Relaxed crystal structures

LiVN2 (I-42d), relaxed in r2SCAN:
{"group": "I-42d", "cell": {"a": 4.633, "c": 8.373}, "sites": [["Li", "4a", 0, 0, 0], ["V", "4b", 0, 0, 0.5], ["N", "8d", 0.3071, 0.25, 0.125]]}

LiTaN2 (I-42d), relaxed in r2SCAN:
{"group": "I-42d", "cell": {"a": 4.798, "c": 9.114}, "sites": [["Li", "4a", 0, 0, 0], ["Ta", "4b", 0, 0, 0.5], ["N", "8d", 0.2892, 0.25, 0.125]]}

ZnVN2 (I-42d), relaxed in r2SCAN:
{"group": "I-42d", "cell": {"a": 4.522, "c": 8.93}, "sites": [["Zn", "4a", 0, 0, 0], ["V", "4b", 0, 0, 0.5], ["N", "8d", 0.281, 0.25, 0.125]]}

MnTiN2 (I-42d), relaxed in r2SCAN:
{"group": "I-42d", "cell": {"a": 4.584, "c": 9.123}, "sites": [["Mn", "4a", 0, 0, 0], ["Ti", "4b", 0, 0, 0.5], ["N", "8d", 0.2696, 0.25, 0.125]]}

CoTiN2 (I-42d), relaxed in r2SCAN:
{"group": "I-42d", "cell": {"a": 4.482, "c": 9.105}, "sites": [["Co", "4a", 0, 0, 0], ["Ti", "4b", 0, 0, 0.5], ["N", "8d", 0.2588, 0.25, 0.125]]}

LiCrN2 (I-42d), relaxed in SCAN:
{"group": "I-42d", "cell": {"a": 4.572, "c": 8.332}, "sites": [["Li", "4a", 0, 0, 0], ["Cr", "4b", 0, 0, 0.5], ["N", "8d", 0.3114, 0.25, 0.125]]}

In2PN (I-42d), relaxed in HSEsol:
{"group": "I-42d", "cell": {"a": 5.421, "c": 10.574}, "sites": [["P", "4a", 0, 0, 0], ["N", "4b", 0, 0, 0.5], ["In", "8d", 0.3053, 0.25, 0.125]]}

NaVN2 (I-42d), relaxed in HSEsol:
{"group": "I-42d", "cell": {"a": 5.097, "c": 8.069}, "sites": [["Na", "4a", 0, 0, 0], ["V", "4b", 0, 0, 0.5], ["N", "8d", 0.3594, 0.25, 0.125]]}

KNbN2 (I-42d), relaxed in SCAN:
{"group": "I-42d", "cell": {"a": 5.814, "c": 8.587}, "sites": [["K", "4a", 0, 0, 0], ["Nb", "4b", 0, 0, 0.5], ["N", "8d", 0.3818, 0.25, 0.125]]}

KTaN2 (I-42d), relaxed in SCAN:
{"group": "I-42d", "cell": {"a": 5.807, "c": 8.593}, "sites": [["K", "4a", 0, 0, 0], ["Ta", "4b", 0, 0, 0.5], ["N", "8d", 0.3848, 0.25, 0.125]]}

RbTaN2 (I-42d), relaxed in r2SCAN:
{"group": "I-42d", "cell": {"a": 6.011, "c": 8.697}, "sites": [["Rb", "4a", 0, 0, 0], ["Ta", "4b", 0, 0, 0.5], ["N", "8d", 0.4105, 0.25, 0.125]]}

LiNbN2 (I41/amd), relaxed in r2SCAN:
{"group": "I4_1/amd", "origin": 2, "cell": {"a": 4.168, "c": 9.251}, "sites": [["Li", "4a", 0, 0.75, 0.125], ["Nb", "4b", 0, 0.25, 0.375], ["N", "8e", 0, 0.25, 0.148]]}
